Relaxed structures from a DFT study of the aqueous cleavage of the In-O bond of In(OH)2(H2O)-OIn(OH)2(H2O) (a cluster model of In2O3) by HO2⁻ (keeping its O-O bond); 3 further explicit waters

They can include metastable forms and fragments. Learned potentials proposed many of the starting structures.

The reactants' complex (15 H, 2 In and 12 O atoms, charge -1, singlet), relaxed in B3LYP-D4 in a continuum of water:
29
pbc="F F F"
O 2.587 1.763 2.171
In 0.968 0.807 1.295
O 0.032 2.539 0.431
O -0.802 0.121 2.18
O 1.191 -0.147 -0.622
In 0.597 -2.134 -1.03
O 0.838 -2.987 0.854
O -1.396 -2.055 -1.581
O 1.895 -2.998 -2.375
O -2.772 1.092 0.835
O -2.497 2.498 1.05
O -2.401 0.428 -1.84
O 1.966 -1.083 2.173
O -0.034 1.807 -2.163
H 2.541 2.708 1.962
H 0.48 3.349 0.717
H -2.561 0.685 -0.903
H -2.045 0.632 1.389
H 1.323 -3.824 0.796
H -1.553 -2.63 -2.346
H -0.911 1.349 -2.156
H 1.558 -2.869 -3.275
H -1.517 2.578 0.787
H -2.049 -0.501 -1.78
H -0.776 -0.84 2.303
H 2.921 -1.092 2.005
H 1.585 -1.901 1.697
H 0.833 0.47 -1.306
H -0.002 2.236 -1.267

The products' complex (15 H, 2 In and 12 O atoms, charge -1, singlet), relaxed in B3LYP-D4 in a continuum of water:
29
pbc="F F F"
O 1.594 -3.073 0.288
In 1.566 -1.277 -0.827
O 3.519 -1.105 -1.487
O 1 0.744 -1.773
O -0.056 -1.918 -1.99
In -1.999 1.321 0.561
O -4.007 1.579 0.935
O -0.915 3.056 0.933
O -1.127 -0.203 1.694
O -1.614 0.858 -1.464
O -2.202 -0.449 -1.752
O 1.565 2.46 0.298
O 1.396 -0.136 1.08
O -0.939 -2.957 1.317
H 2.254 -3.014 0.995
H 3.598 -0.314 -2.04
H -0.005 0.804 -1.709
H 1.324 1.47 -1.19
H -4.463 0.729 0.83
H -1.294 3.801 0.441
H 0.43 -0.171 1.395
H -1.314 -0.07 2.636
H -1.382 -1.041 -1.823
H 0.646 2.792 0.546
H 2.196 3.152 0.543
H -0.266 -2.834 -1.756
H 1.57 0.826 0.915
H -1.063 -1.986 1.425
H -0.011 -3.043 0.978

An intermediate (15 H, 2 In and 12 O atoms, charge -1, singlet), relaxed in B3LYP-D4 in a continuum of water:
29
pbc="F F F"
O 3.259 0.467 -2.101
In 1.901 -0.007 -0.616
O 1.766 -1.894 0.295
O 2.833 0.872 1.095
O 0.356 1.457 -0.245
In -1.08 0.952 1.272
O 0.762 0.784 2.658
O -1.89 2.411 2.498
O -2.691 0.813 -0.114
O -1.164 -1.182 1.519
O -0.014 -1.758 2.201
O -1.253 -2.449 -0.812
O 0.393 -0.838 -2.196
O -1.472 1.17 -2.407
H 2.955 0.087 -2.939
H 0.672 -1.847 1.455
H 3.542 0.304 1.43
H 1.619 0.856 2.101
H 0.687 -0.182 2.836
H -1.278 2.58 3.23
H -2.063 1.073 -1.593
H -3.382 1.451 0.119
H 1.457 -2.554 -0.344
H -1.265 -1.975 0.072
H -0.208 -1.483 -1.726
H -1.907 1.793 -3.006
H -0.221 -0.116 -2.47
H -0.153 1.607 -1.067
H -2.161 -2.391 -1.145

An intermediate (15 H, 2 In and 12 O atoms, charge -1, singlet), relaxed in B3LYP-D4 in a continuum of water:
29
pbc="F F F"
O -1.598 -1.3 -1.566
In -0.921 0.684 -1.4
O -1.918 2.425 -1.92
O 0.373 0.377 -3.071
O 0.767 0.881 -0.058
In 0.882 -0.382 1.68
O 2.776 -0.972 2.251
O -1.031 -1.175 1.953
O 0.566 1.158 3.101
O 1.149 -2.175 0.038
O -0.006 -2.933 -0.372
O 2.163 -1.303 -2.192
O -2.17 0.752 0.522
O -1.244 2.762 2.062
H -2.442 -1.395 -1.101
H -1.613 2.714 -2.794
H -1.839 3.04 2.773
H 0.793 1.211 -3.33
H 3.041 -1.744 1.728
H -1.095 -1.997 1.44
H 1.399 1.615 3.291
H 1.487 -0.651 -2.581
H -0.621 -2.247 -0.83
H 1.577 0.798 -0.587
H 2.273 -1.998 -2.858
H -1.858 -0.025 1.081
H -1.918 1.55 1.063
H 1.565 -1.862 -0.836
H -0.536 2.195 2.508
